Relaxed structures from a DFT study of interstitial H at the I2 stacking fault on (0001) in AlN (P63mc)

They can include metastable forms and reference structures, such as a clean host or a free molecule. Learned potentials proposed many of the starting structures, and made any amorphous part.

A guest at one site (Al120HN120, charge +1), relaxed in r2SCAN:
241
Lattice="9.3213 -5.3817 0 0 10.7633 0 -1.5536 -0.8969 24.9637" pbc="T T T"
Al 4.661 2.692 0.038
N 4.661 -2.689 1.86
N 7.768 -2.69 1.86
N -0.001 0 1.86
N 3.108 0.005 1.859
N 6.214 0.005 1.859
N 1.557 2.69 1.859
N 4.661 2.692 1.89
N 7.764 2.69 1.859
N 0.001 5.382 1.86
N 3.11 5.38 1.859
N 6.211 5.38 1.859
N 1.554 8.073 1.86
Al 6.214 -3.586 2.466
Al 1.553 -0.896 2.466
Al 4.661 -0.896 2.467
Al 7.768 -0.896 2.466
Al -0.001 1.794 2.466
Al 3.1 1.791 2.482
Al 6.221 1.791 2.482
Al 1.554 4.485 2.467
Al 4.661 4.494 2.482
Al 7.768 4.485 2.467
Al 0.001 7.176 2.466
Al 3.107 7.177 2.466
N 6.214 -3.588 4.356
N 1.554 -0.896 4.356
N 4.661 -0.896 4.357
N 7.767 -0.896 4.356
N 0.001 1.795 4.356
N 3.106 1.794 4.365
N 6.215 1.794 4.365
N 1.554 4.485 4.357
N 4.661 4.487 4.365
N 7.767 4.485 4.357
N -0.001 7.177 4.356
N 3.107 7.176 4.356
Al 4.661 -2.691 4.96
Al 7.768 -2.69 4.959
Al 0 0.001 4.96
Al 3.107 -0.001 4.964
Al 6.214 -0.001 4.964
Al 1.552 2.692 4.964
Al 4.661 2.692 4.966
Al 7.77 2.692 4.964
Al 0 5.383 4.96
Al 3.105 5.384 4.964
Al 6.216 5.384 4.964
Al 1.554 8.073 4.959
N 4.661 -2.69 6.852
N 7.768 -2.69 6.851
N 0 0.001 6.852
N 3.107 0 6.854
N 6.214 0 6.854
N 1.553 2.692 6.854
N 4.661 2.692 6.856
N 7.768 2.692 6.854
N 0 5.382 6.852
N 3.106 5.383 6.854
N 6.215 5.383 6.854
N 1.554 8.073 6.851
Al 6.214 -3.586 7.452
Al 1.553 -0.897 7.452
Al 4.661 -0.897 7.453
Al 7.768 -0.896 7.452
Al 0 1.795 7.452
Al 3.107 1.794 7.453
Al 6.215 1.794 7.453
Al 1.553 4.486 7.453
Al 4.661 4.486 7.453
Al 7.769 4.486 7.453
Al 0.001 7.176 7.452
Al 3.107 7.177 7.452
N 6.214 -3.587 9.346
N 1.554 -0.896 9.346
N 4.66 -0.896 9.347
N 7.768 -0.896 9.346
N 0 1.795 9.346
N 3.107 1.795 9.347
N 6.214 1.795 9.347
N 1.553 4.485 9.347
N 4.661 4.486 9.347
N 7.768 4.486 9.347
N 0 7.176 9.346
N 3.107 7.176 9.346
Al 4.66 -2.69 9.941
Al 7.768 -2.69 9.941
Al 0 0.001 9.941
Al 3.107 0.001 9.942
Al 6.214 0.001 9.941
Al 1.553 2.692 9.942
Al 4.661 2.692 9.942
Al 7.768 2.692 9.941
Al 0 5.382 9.941
Al 3.107 5.382 9.941
Al 6.215 5.383 9.941
Al 1.554 8.073 9.941
N 4.66 -2.691 11.851
N 7.768 -2.69 11.851
N 0.001 0.001 11.852
N 3.107 0.001 11.852
N 6.213 0.001 11.851
N 1.554 2.692 11.852
N 4.66 2.692 11.852
N 7.768 2.692 11.851
N -0.001 5.382 11.851
N 3.107 5.381 11.851
N 6.215 5.382 11.851
N 1.554 8.073 11.851
Al 7.768 -4.484 12.453
Al 3.107 -1.793 12.454
Al 6.214 -1.793 12.453
Al 1.554 0.898 12.455
Al 4.66 0.898 12.455
Al 7.767 0.898 12.453
Al 0 3.589 12.454
Al 3.107 3.588 12.455
Al 6.214 3.589 12.454
Al 1.553 6.279 12.453
Al 4.661 6.279 12.453
Al 0.001 8.97 12.453
N 7.769 -4.483 14.365
N 3.107 -1.792 14.367
N 6.213 -1.793 14.365
N 1.555 0.898 14.37
N 4.659 0.898 14.37
N 7.767 0.898 14.365
N 0.001 3.588 14.367
N 3.107 3.587 14.37
N 6.214 3.588 14.367
N 1.554 6.278 14.365
N 4.661 6.278 14.365
N 0.001 8.971 14.365
Al 6.214 -3.587 14.961
Al 1.553 -0.896 14.964
Al 4.661 -0.896 14.964
Al 7.767 -0.896 14.961
Al 0 1.795 14.964
Al 3.107 1.795 14.969
Al 6.214 1.795 14.964
Al 1.554 4.485 14.964
Al 4.66 4.485 14.964
Al 7.768 4.486 14.961
Al 0 7.176 14.961
Al 3.107 7.176 14.961
N 6.214 -3.587 16.861
N 1.553 -0.895 16.869
N 4.661 -0.895 16.869
N 7.768 -0.897 16.861
N 0.001 1.793 16.869
N 3.107 1.795 16.88
N 6.213 1.793 16.869
N 1.555 4.485 16.869
N 4.659 4.485 16.869
N 7.767 4.485 16.861
N 0 7.176 16.861
N 3.107 7.177 16.861
Al 7.765 -4.486 17.444
Al 3.107 -1.795 17.445
Al 6.217 -1.795 17.444
Al 1.55 0.896 17.449
Al 4.664 0.896 17.449
Al 7.77 0.896 17.444
Al -0.002 3.59 17.445
Al 3.107 3.593 17.449
Al 6.216 3.59 17.445
Al 1.554 6.283 17.444
Al 4.66 6.283 17.444
Al -0.003 8.969 17.444
N 7.766 -4.486 19.345
N 3.107 -1.795 19.348
N 6.217 -1.794 19.345
N 7.769 0.896 19.345
N -0.002 3.589 19.348
N 6.216 3.589 19.348
N 1.554 6.282 19.345
N 4.66 6.282 19.345
N -0.002 8.97 19.345
N 1.556 0.899 19.372
N 4.658 0.899 19.372
N 3.107 3.585 19.372
Al 6.214 -3.587 19.931
Al 1.551 -0.911 19.928
Al 4.663 -0.911 19.928
Al 7.766 -0.895 19.935
Al -0.014 1.8 19.928
Al 3.107 1.795 19.882
Al 6.228 1.8 19.928
Al 1.542 4.495 19.928
Al 4.672 4.495 19.928
Al 7.769 4.486 19.935
Al 0 7.176 19.931
Al 3.107 7.174 19.935
N 6.214 -3.587 21.831
N 1.547 -0.917 21.828
N 4.667 -0.917 21.829
N 7.766 -0.895 21.836
N -0.022 1.799 21.828
N 6.236 1.799 21.829
N 1.539 4.502 21.829
N 4.676 4.502 21.829
N 7.769 4.486 21.836
N 0 7.176 21.831
N 3.107 7.175 21.836
N 3.107 1.795 21.882
Al 7.749 -4.487 22.435
Al 3.107 -1.802 22.437
Al 6.227 -1.808 22.435
Al 1.435 0.829 22.424
Al 4.78 0.829 22.424
Al 7.787 0.894 22.435
Al -0.008 3.593 22.437
Al 6.222 3.593 22.437
Al 3.107 3.726 22.424
Al 1.547 6.298 22.435
Al 4.667 6.298 22.435
Al -0.013 8.955 22.435
H 3.107 1.794 22.907
N 7.77 -4.483 24.327
N 3.107 -1.793 24.327
N 6.213 -1.792 24.327
N 1.566 0.905 24.309
N 4.648 0.905 24.309
N 7.766 0.898 24.327
N 0 3.589 24.327
N 3.107 3.574 24.309
N 6.214 3.589 24.327
N 1.554 6.277 24.327
N 4.66 6.277 24.327
N 0.002 8.972 24.327
Al 6.214 -3.587 24.936
Al -1.552 -0.895 24.935
Al 1.556 -0.901 24.935
Al 4.659 -0.901 24.935
Al 7.767 -0.896 24.935
Al -0.003 1.799 24.935
Al 6.217 1.799 24.935
Al 1.548 4.486 24.935
Al 4.666 4.486 24.935
Al 0 7.176 24.936
Al 3.107 7.175 24.935

A guest at one site (Al120HN120, charge +1), relaxed in r2SCAN:
241
Lattice="9.3213 -5.3817 0 0 10.7633 0 -1.5536 -0.8969 24.9637" pbc="T T T"
N 4.665 -2.698 1.87
N 7.772 -2.696 1.87
N 0.004 -0.006 1.869
N 3.112 -0.005 1.876
N 6.22 -0.006 1.87
N 1.559 2.685 1.876
N 4.665 2.685 1.876
N 7.774 2.686 1.87
N 0.005 5.376 1.87
N 3.112 5.377 1.871
N 6.219 5.376 1.871
N 1.558 8.066 1.87
Al 6.219 -3.593 2.456
Al 1.555 -0.905 2.452
Al 4.669 -0.905 2.452
Al 7.773 -0.903 2.456
Al 0.002 1.787 2.454
Al 3.112 1.788 2.459
Al 6.222 1.787 2.454
Al 1.558 4.482 2.455
Al 4.666 4.482 2.455
Al 7.772 4.479 2.456
Al 0.005 7.17 2.456
Al 3.112 7.17 2.457
N 6.219 -3.595 4.359
N 1.553 -0.908 4.354
N 4.671 -0.908 4.354
N 7.773 -0.904 4.359
N 0.001 1.786 4.356
N 3.112 1.785 4.373
N 6.223 1.786 4.356
N 1.558 4.481 4.359
N 4.666 4.481 4.359
N 7.772 4.478 4.359
N 0.005 7.168 4.359
N 3.112 7.168 4.361
Al 4.667 -2.701 4.943
Al 7.77 -2.697 4.943
Al 0.002 -0.007 4.941
Al 3.112 -0.026 4.917
Al 6.222 -0.007 4.941
Al 1.547 2.689 4.927
Al 4.677 2.689 4.927
Al 7.775 2.685 4.943
Al 0.002 5.377 4.943
Al 3.112 5.376 4.944
Al 6.222 5.377 4.943
Al 1.557 8.063 4.943
N 4.666 -2.699 6.847
N 7.771 -2.697 6.847
N 0.004 -0.006 6.846
N 3.112 -0.033 6.829
N 6.219 -0.006 6.846
N 1.555 2.68 6.839
N 4.669 2.68 6.839
N 7.774 2.685 6.847
N 0.003 5.375 6.848
N 6.221 5.375 6.848
N 1.558 8.064 6.847
N 3.112 5.371 6.852
Al 3.112 1.752 7.275
Al 6.218 -3.594 7.433
Al 1.55 -0.91 7.426
Al 4.674 -0.91 7.426
Al 7.772 -0.904 7.435
Al -0.004 1.785 7.431
Al 6.228 1.785 7.431
Al 1.551 4.481 7.425
Al 4.673 4.481 7.425
Al 7.773 4.478 7.435
Al 0.006 7.17 7.433
Al 3.112 7.169 7.434
H 3.112 2.879 8.99
N 6.205 -3.587 9.335
N 1.566 -0.873 9.331
N 4.658 -0.873 9.331
N 7.776 -0.902 9.337
N -0.023 1.783 9.338
N 6.247 1.783 9.338
N 3.112 1.893 9.297
N 1.564 4.461 9.339
N 4.66 4.461 9.339
N 7.769 4.48 9.337
N 0.019 7.176 9.335
N 3.112 7.175 9.336
Al 4.659 -2.686 9.935
Al 7.747 -2.691 9.94
Al -0.007 -0.008 9.942
Al 3.112 -0.023 9.939
Al 6.231 -0.008 9.942
Al 7.799 2.691 9.94
Al 0.003 5.387 9.936
Al 3.112 5.39 9.945
Al 6.221 5.387 9.936
Al 1.565 8.077 9.935
Al 1.425 2.712 10.009
Al 4.799 2.712 10.009
N 4.663 -2.68 11.838
N 7.77 -2.687 11.844
N 0.004 0.003 11.844
N 3.112 0.029 11.821
N 6.22 0.003 11.844
N 7.775 2.695 11.844
N 0.006 5.385 11.841
N 3.112 5.385 11.843
N 6.217 5.385 11.841
N 1.561 8.083 11.838
N 1.548 2.694 11.865
N 4.676 2.694 11.866
Al 7.771 -4.481 12.462
Al 3.112 -1.785 12.455
Al 6.217 -1.791 12.464
Al 1.549 0.896 12.472
Al 4.675 0.896 12.472
Al 7.774 0.901 12.462
Al -0.012 3.601 12.48
Al 3.112 3.598 12.469
Al 6.236 3.601 12.48
Al 1.558 6.287 12.459
Al 4.665 6.287 12.459
Al 0.007 8.973 12.464
N 7.773 -4.481 14.362
N 3.112 -1.784 14.354
N 6.218 -1.79 14.363
N 1.559 0.899 14.364
N 4.665 0.899 14.364
N 7.772 0.9 14.362
N 0.002 3.593 14.37
N 3.112 3.591 14.363
N 6.222 3.593 14.37
N 1.558 6.284 14.359
N 4.665 6.284 14.359
N 0.006 8.973 14.363
Al 6.219 -3.584 14.978
Al 1.558 -0.895 14.98
Al 4.666 -0.895 14.98
Al 7.769 -0.892 14.983
Al 0.004 1.797 14.982
Al 3.112 1.798 14.981
Al 6.22 1.797 14.982
Al 1.558 4.491 14.98
Al 4.665 4.491 14.98
Al 7.776 4.49 14.983
Al 0.005 7.179 14.978
Al 3.112 7.182 14.974
N 6.219 -3.586 16.868
N 1.559 -0.895 16.868
N 4.665 -0.895 16.868
N 7.772 -0.894 16.871
N 0.005 1.796 16.869
N 3.112 1.796 16.869
N 6.219 1.796 16.869
N 1.559 4.488 16.868
N 4.665 4.488 16.868
N 7.774 4.487 16.871
N 0.005 7.178 16.868
N 3.112 7.179 16.864
Al 7.773 -4.482 17.472
Al 3.112 -1.792 17.471
Al 6.218 -1.792 17.471
Al 1.559 0.899 17.471
Al 4.665 0.899 17.471
Al 7.773 0.899 17.471
Al 0.005 3.59 17.47
Al 3.112 3.59 17.471
Al 6.219 3.59 17.47
Al 1.559 6.282 17.469
Al 4.665 6.282 17.469
Al 0.005 8.971 17.471
N 7.773 -4.484 19.363
N 3.112 -1.794 19.363
N 6.219 -1.794 19.363
N 1.558 0.897 19.363
N 4.665 0.897 19.363
N 7.773 0.898 19.363
N 0.005 3.588 19.362
N 3.112 3.588 19.362
N 6.219 3.588 19.362
N 1.559 6.279 19.362
N 4.665 6.279 19.362
N 0.005 8.97 19.363
Al 6.219 -3.588 19.96
Al 1.558 -0.897 19.961
Al 4.665 -0.897 19.961
Al 7.773 -0.897 19.96
Al 0.005 1.794 19.961
Al 3.112 1.794 19.961
Al 6.219 1.794 19.96
Al 1.558 4.485 19.96
Al 4.665 4.485 19.96
Al 7.773 4.485 19.96
Al 0.005 7.176 19.96
Al 3.112 7.176 19.96
N 6.219 -3.59 21.855
N 1.558 -0.898 21.856
N 4.665 -0.898 21.856
N 7.773 -0.899 21.855
N 0.005 1.792 21.856
N 3.112 1.792 21.856
N 6.219 1.792 21.855
N 1.558 4.483 21.855
N 4.665 4.483 21.855
N 7.773 4.483 21.855
N 0.005 7.174 21.855
N 3.112 7.174 21.855
Al 7.773 -4.486 22.448
Al 3.112 -1.796 22.449
Al 6.219 -1.796 22.448
Al 1.558 0.895 22.45
Al 4.665 0.895 22.449
Al 7.773 0.895 22.447
Al 0.005 3.586 22.449
Al 3.112 3.586 22.449
Al 6.219 3.586 22.447
Al 1.558 6.277 22.448
Al 4.666 6.277 22.448
Al 0.005 8.968 22.449
N 7.773 -4.488 24.347
N 3.112 -1.797 24.347
N 6.219 -1.797 24.345
N 1.558 0.893 24.348
N 4.665 0.894 24.347
N 7.773 0.893 24.345
N 0.005 3.584 24.347
N 3.112 3.584 24.347
N 6.219 3.584 24.345
N 1.558 6.275 24.345
N 4.666 6.275 24.345
N 0.005 8.966 24.347
Al 6.219 -3.591 24.934
Al 1.558 -0.901 24.936
Al 4.666 -0.901 24.933
Al 0.005 1.79 24.936
Al 3.112 1.79 24.937
Al 6.22 1.791 24.933
Al -1.549 4.481 24.934
Al 1.558 4.481 24.934
Al 4.666 4.481 24.934
Al 0.005 7.171 24.933
Al 3.112 7.171 24.934
Al -1.549 9.863 24.933

A guest at one site (Al120HN120, charge +1), relaxed in r2SCAN:
241
Lattice="9.3213 -5.3817 0 0 10.7633 0 -1.5536 -0.8969 24.9637" pbc="T T T"
N 4.661 -2.695 1.853
N 7.764 -2.686 1.853
N -0.005 -0.002 1.853
N 3.108 0.009 1.899
N 6.221 -0.002 1.853
N 1.561 2.689 1.899
N 4.655 2.689 1.898
N 7.773 2.696 1.853
N -0.004 5.386 1.853
N 3.108 5.39 1.853
N 6.22 5.386 1.853
N 1.555 8.069 1.853
Al 6.215 -3.586 2.443
Al 1.538 -0.907 2.43
Al 4.679 -0.907 2.43
Al 7.772 -0.897 2.445
Al -0.018 1.787 2.43
Al 6.234 1.787 2.43
Al 1.552 4.507 2.43
Al 4.664 4.507 2.43
Al 7.766 4.485 2.445
Al 0.001 7.177 2.443
Al 3.108 7.181 2.445
Al 3.108 1.796 2.481
N 6.215 -3.586 4.344
N 1.53 -0.917 4.325
N 4.687 -0.917 4.325
N 7.773 -0.898 4.348
N -0.03 1.785 4.325
N 6.247 1.785 4.325
N 1.548 4.519 4.325
N 4.668 4.519 4.325
N 7.764 4.484 4.348
N 0.001 7.177 4.344
N 3.108 7.183 4.348
N 3.108 1.796 4.501
Al 4.669 -2.704 4.944
Al 7.752 -2.688 4.944
Al 3.108 -0.118 4.863
Al -0.008 -0.003 4.939
Al 6.224 -0.003 4.939
Al 7.785 2.694 4.944
Al 1.451 2.752 4.863
Al 4.765 2.752 4.863
Al -0.008 5.397 4.944
Al 3.108 5.394 4.939
Al 6.225 5.397 4.944
Al 1.548 8.059 4.944
Al 3.108 1.796 6.613
N 4.662 -2.688 6.842
N 7.77 -2.69 6.842
N 0.006 0.005 6.837
N 3.108 -0.032 6.775
N 6.21 0.005 6.837
N 1.525 2.709 6.775
N 4.691 2.709 6.775
N 7.768 2.692 6.842
N 0.002 5.383 6.842
N 3.108 5.377 6.837
N 6.214 5.383 6.842
N 1.554 8.075 6.842
Al 6.215 -3.586 7.444
Al 1.553 -0.894 7.44
Al 4.663 -0.894 7.44
Al 7.767 -0.894 7.441
Al 0.001 1.794 7.44
Al 6.215 1.794 7.441
Al 1.556 4.487 7.44
Al 4.66 4.487 7.441
Al 7.77 4.487 7.441
Al 0.001 7.177 7.444
Al 3.108 7.176 7.441
H 3.109 1.795 8.574
N 6.215 -3.586 9.338
N 1.563 -0.893 9.336
N 4.653 -0.893 9.336
N 7.763 -0.892 9.336
N 0.007 1.802 9.336
N 6.209 1.802 9.336
N 1.552 4.478 9.336
N 4.664 4.478 9.336
N 7.775 4.49 9.336
N 0.001 7.177 9.338
N 3.108 7.17 9.336
N 3.108 1.796 9.583
Al 4.661 -2.696 9.941
Al 7.763 -2.685 9.941
Al 0.005 0.004 9.943
Al 6.211 0.004 9.943
Al 7.774 2.697 9.941
Al -0.005 5.386 9.941
Al 3.108 5.379 9.943
Al 6.222 5.386 9.941
Al 1.555 8.067 9.941
Al 3.108 -0.057 10.007
Al 1.504 2.722 10.006
Al 4.713 2.722 10.007
N 4.66 -2.691 11.846
N 7.768 -2.687 11.846
N 0.005 0.004 11.846
N 6.211 0.004 11.846
N 7.77 2.695 11.846
N -0.002 5.383 11.846
N 3.108 5.379 11.846
N 6.218 5.383 11.846
N 1.556 8.072 11.846
N 3.108 -0.011 11.886
N 1.544 2.699 11.886
N 4.673 2.699 11.887
Al 7.77 -4.481 12.462
Al 3.108 -1.807 12.482
Al 6.212 -1.792 12.463
Al 1.551 0.896 12.484
Al 4.666 0.896 12.484
Al 7.767 0.901 12.463
Al -0.011 3.597 12.482
Al 3.108 3.594 12.484
Al 6.228 3.597 12.482
Al 1.553 6.278 12.463
Al 4.663 6.278 12.463
Al 0.004 8.971 12.462
N 7.77 -4.482 14.366
N 3.108 -1.799 14.379
N 6.213 -1.792 14.366
N 1.554 0.898 14.38
N 4.663 0.898 14.381
N 7.767 0.9 14.366
N -0.004 3.593 14.379
N 3.108 3.591 14.381
N 6.221 3.593 14.379
N 1.554 6.278 14.366
N 4.662 6.278 14.366
N 0.003 8.972 14.366
Al 6.215 -3.586 14.978
Al 1.555 -0.898 14.985
Al 4.661 -0.898 14.985
Al 7.764 -0.893 14.984
Al -0.001 1.797 14.985
Al 3.108 1.795 14.989
Al 6.217 1.797 14.985
Al 1.552 4.487 14.985
Al 4.664 4.487 14.985
Al 7.774 4.489 14.983
Al 0.001 7.177 14.978
Al 3.108 7.172 14.984
N 6.215 -3.586 16.872
N 1.555 -0.896 16.876
N 4.662 -0.896 16.876
N 7.767 -0.894 16.875
N 0 1.796 16.876
N 3.108 1.795 16.879
N 6.216 1.796 16.877
N 1.554 4.487 16.876
N 4.663 4.487 16.877
N 7.771 4.488 16.875
N 0.001 7.177 16.872
N 3.108 7.175 16.875
Al 7.769 -4.482 17.471
Al 3.108 -1.793 17.47
Al 6.215 -1.793 17.471
Al 1.554 0.898 17.471
Al 4.662 0.898 17.471
Al 7.769 0.899 17.471
Al 0 3.59 17.47
Al 3.108 3.59 17.471
Al 6.217 3.59 17.471
Al 1.554 6.28 17.471
Al 4.662 6.28 17.471
Al 0.002 8.971 17.471
N 7.769 -4.483 19.366
N 3.108 -1.792 19.365
N 6.215 -1.792 19.367
N 1.554 0.898 19.366
N 4.661 0.898 19.366
N 7.769 0.899 19.366
N 0.001 3.589 19.365
N 3.108 3.589 19.366
N 6.216 3.59 19.366
N 1.554 6.28 19.367
N 4.662 6.281 19.366
N 0.002 8.971 19.366
Al 6.216 -3.587 19.957
Al 1.555 -0.895 19.958
Al 4.661 -0.895 19.957
Al 7.77 -0.896 19.956
Al 0.002 1.795 19.958
Al 3.107 1.795 19.958
Al 6.215 1.795 19.956
Al 1.554 4.485 19.957
Al 4.661 4.486 19.956
Al 7.77 4.487 19.958
Al 0.001 7.178 19.957
Al 3.108 7.178 19.956
N 6.217 -3.587 21.854
N 1.555 -0.893 21.857
N 4.66 -0.894 21.856
N 7.771 -0.896 21.853
N 0.003 1.795 21.857
N 3.106 1.795 21.857
N 6.213 1.795 21.853
N 1.555 4.484 21.856
N 4.66 4.485 21.853
N 7.771 4.488 21.856
N 0.001 7.179 21.854
N 3.108 7.179 21.853
Al 7.771 -4.482 22.444
Al 3.106 -1.791 22.444
Al 6.215 -1.792 22.436
Al 1.555 0.899 22.448
Al 4.66 0.9 22.444
Al 7.769 0.899 22.436
Al 0.001 3.587 22.444
Al 3.108 3.587 22.444
Al 6.215 3.589 22.436
Al 1.555 6.28 22.436
Al 4.662 6.28 22.436
Al 0.003 8.972 22.444
N 7.773 -4.48 24.348
N 3.104 -1.79 24.348
N 6.215 -1.792 24.333
N 4.658 0.901 24.348
N 7.769 0.899 24.333
N 0.001 3.585 24.348
N 3.109 3.585 24.348
N 6.216 3.59 24.333
N 1.555 6.28 24.333
N 4.662 6.28 24.333
N 0.005 8.973 24.348
N 1.555 0.899 24.355
Al 6.212 -3.584 24.918
Al 1.555 -0.892 24.939
Al 4.664 -0.897 24.919
Al 7.765 -0.894 24.918
Al 0.004 1.794 24.939
Al 3.106 1.794 24.939
Al 6.218 1.798 24.918
Al 1.555 4.489 24.919
Al 4.665 4.488 24.918
Al 7.766 4.485 24.919
Al 0.002 7.173 24.918
Al 3.108 7.173 24.918

A guest at one site (Al120HN120, charge +1), relaxed in r2SCAN:
241
Lattice="9.3213 -5.3817 0 0 10.7633 0 -1.5536 -0.8969 24.9637" pbc="T T T"
N 4.659 -2.691 1.869
N 7.767 -2.691 1.869
N -0.001 0 1.868
N 3.105 0 1.869
N 6.212 -0.001 1.869
N 1.552 2.691 1.869
N 4.659 2.691 1.87
N 7.766 2.691 1.869
N -0.002 5.382 1.869
N 3.105 5.382 1.869
N 6.213 5.382 1.869
N 1.552 8.073 1.869
Al 6.213 -3.588 2.467
Al 1.552 -0.897 2.467
Al 4.659 -0.897 2.467
Al 7.766 -0.897 2.467
Al -0.002 1.794 2.467
Al 3.105 1.794 2.468
Al 6.213 1.793 2.467
Al 1.552 4.485 2.467
Al 4.659 4.485 2.467
Al 7.766 4.485 2.467
Al -0.002 7.176 2.467
Al 3.105 7.176 2.467
N 6.211 -3.588 4.36
N 1.55 -0.898 4.361
N 4.658 -0.898 4.361
N 7.765 -0.898 4.36
N -0.003 1.793 4.361
N 3.104 1.793 4.361
N 6.211 1.793 4.36
N 1.55 4.484 4.36
N 4.657 4.484 4.36
N 7.765 4.484 4.36
N -0.003 7.175 4.36
N 3.104 7.175 4.36
Al 4.657 -2.692 4.953
Al 7.764 -2.692 4.954
Al -0.004 -0.001 4.954
Al 3.104 -0.001 4.954
Al 6.211 -0.001 4.954
Al 1.55 2.69 4.954
Al 4.658 2.69 4.953
Al 7.765 2.69 4.953
Al -0.003 5.381 4.953
Al 3.104 5.381 4.954
Al 6.211 5.381 4.953
Al 1.55 8.071 4.954
N 4.656 -2.693 6.85
N 7.763 -2.693 6.85
N -0.005 -0.002 6.85
N 6.21 -0.002 6.85
N 4.656 2.689 6.85
N 7.763 2.689 6.849
N -0.004 5.38 6.85
N 3.103 5.38 6.85
N 6.209 5.38 6.849
N 1.549 8.071 6.85
N 3.103 -0.002 6.85
N 1.549 2.689 6.85
Al 6.209 -3.59 7.439
Al 1.548 -0.899 7.438
Al 4.656 -0.899 7.438
Al 7.764 -0.899 7.438
Al -0.005 1.792 7.438
Al 3.103 1.792 7.437
Al 6.21 1.792 7.438
Al 1.549 4.484 7.438
Al 4.656 4.483 7.438
Al 7.762 4.482 7.438
Al -0.005 7.174 7.439
Al 3.102 7.175 7.438
N 6.208 -3.591 9.339
N 1.547 -0.899 9.337
N 4.656 -0.899 9.338
N 7.764 -0.9 9.338
N -0.006 1.791 9.337
N 3.101 1.791 9.337
N 6.208 1.791 9.338
N 1.548 4.483 9.338
N 4.654 4.483 9.338
N 7.759 4.481 9.337
N -0.006 7.173 9.339
N 3.101 7.175 9.338
Al 4.655 -2.693 9.924
Al 7.762 -2.694 9.924
Al -0.01 -0.005 9.918
Al 3.101 -0.003 9.918
Al 6.21 -0.004 9.921
Al 1.547 2.689 9.918
Al 4.655 2.689 9.92
Al 7.761 2.688 9.924
Al -0.006 5.38 9.924
Al 3.101 5.382 9.921
Al 6.207 5.379 9.924
Al 1.547 8.071 9.924
N 4.654 -2.693 11.84
N 7.762 -2.695 11.84
N -0.014 -0.007 11.833
N 3.099 -0.003 11.837
N 6.211 -0.006 11.837
N 1.546 2.687 11.837
N 4.653 2.687 11.839
N 7.759 2.686 11.842
N -0.006 5.379 11.84
N 3.1 5.383 11.837
N 6.205 5.377 11.842
N 1.546 8.071 11.84
Al 7.758 -4.489 12.436
Al 3.1 -1.799 12.435
Al 6.209 -1.799 12.437
Al 1.534 0.887 12.411
Al 4.66 0.889 12.419
Al 7.763 0.893 12.436
Al -0.008 3.586 12.435
Al 3.099 3.592 12.419
Al 6.207 3.584 12.437
Al 1.546 6.278 12.437
Al 4.654 6.278 12.436
Al -0.009 8.964 12.436
N 1.527 0.882 14.337
N 4.649 0.89 14.345
N 3.095 3.582 14.345
N 7.76 -4.49 14.353
N 3.101 -1.797 14.353
N 6.208 -1.798 14.353
N 7.76 0.892 14.355
N -0.007 3.585 14.353
N 6.203 3.582 14.359
N 1.546 6.277 14.354
N 4.652 6.276 14.355
N -0.009 8.966 14.353
Al 3.07 1.774 14.816
Al 1.545 -0.91 14.944
Al 4.656 -0.909 14.947
Al -0.016 1.795 14.944
Al 6.212 1.786 14.943
Al 1.54 4.487 14.947
Al 4.652 4.488 14.943
Al 6.208 -3.592 14.951
Al 7.76 -0.901 14.953
Al 7.76 4.481 14.953
Al -0.008 7.174 14.951
Al 3.099 7.172 14.953
H 4.056 2.342 16.535
N 1.57 -0.879 16.848
N 0.023 1.8 16.848
N 3.193 1.844 16.814
N 6.221 -3.601 16.851
N 4.664 -0.927 16.853
N 7.76 -0.896 16.855
N 6.188 1.787 16.857
N 1.528 4.504 16.853
N 4.641 4.467 16.857
N 7.765 4.484 16.854
N -0.008 7.189 16.851
N 3.103 7.169 16.855
Al 7.774 -4.488 17.451
Al 3.107 -1.809 17.457
Al 6.224 -1.818 17.455
Al 4.745 0.788 17.527
Al 1.531 0.885 17.457
Al 7.772 0.899 17.452
Al -0.014 3.596 17.457
Al 6.219 3.591 17.465
Al 3.054 3.717 17.528
Al 1.537 6.301 17.455
Al 4.664 6.282 17.452
Al -0.001 8.978 17.451
N 7.778 -4.482 19.342
N 3.11 -1.795 19.348
N 6.215 -1.796 19.347
N 1.577 0.911 19.325
N 7.766 0.901 19.344
N 0 3.592 19.348
N 1.552 6.281 19.347
N 4.663 6.277 19.344
N 0.006 8.978 19.342
N 4.664 0.888 19.373
N 3.1 3.597 19.373
N 6.214 3.588 19.352
Al 6.22 -3.59 19.953
Al 1.561 -0.895 19.951
Al 4.662 -0.916 19.975
Al 7.766 -0.894 19.954
Al 0.004 1.801 19.951
Al 3.114 1.799 19.973
Al 6.225 1.799 19.969
Al 1.537 4.497 19.975
Al 4.67 4.493 19.969
Al 7.773 4.489 19.953
Al 0 7.183 19.953
Al 3.108 7.174 19.954
N 6.217 -3.588 21.841
N 1.556 -0.891 21.838
N 7.768 -0.895 21.843
N 0.006 1.794 21.838
N 3.109 1.796 21.85
N 7.769 4.486 21.841
N 0 7.179 21.841
N 3.108 7.176 21.843
N 4.662 -0.899 21.854
N 6.216 1.796 21.85
N 1.552 4.488 21.854
N 4.662 4.486 21.85
Al 7.771 -4.484 22.447
Al 0.001 8.973 22.447
Al 3.106 -1.794 22.452
Al 6.218 -1.796 22.453
Al 1.555 0.898 22.455
Al 4.663 0.897 22.456
Al 7.771 0.898 22.452
Al -0.002 3.588 22.452
Al 3.107 3.592 22.456
Al 6.217 3.59 22.454
Al 1.553 6.284 22.453
Al 4.662 6.282 22.452
N 7.769 -4.484 24.336
N 3.105 -1.793 24.34
N 6.215 -1.794 24.34
N 1.553 0.898 24.341
N 4.661 0.898 24.342
N 7.768 0.897 24.34
N -0.001 3.587 24.34
N 3.107 3.589 24.342
N 6.215 3.589 24.341
N 1.553 6.28 24.34
N 4.661 6.28 24.34
N 0.001 8.971 24.337
Al 3.107 -3.587 24.943
Al 6.215 -3.588 24.942
Al -1.553 -0.896 24.941
Al 1.553 -0.896 24.943
Al 4.66 -0.897 24.942
Al 7.767 -0.896 24.943
Al -0.001 1.794 24.943
Al 3.107 1.795 24.944
Al 6.215 1.795 24.943
Al 1.552 4.486 24.942
Al 4.661 4.486 24.943
Al 0 7.177 24.942
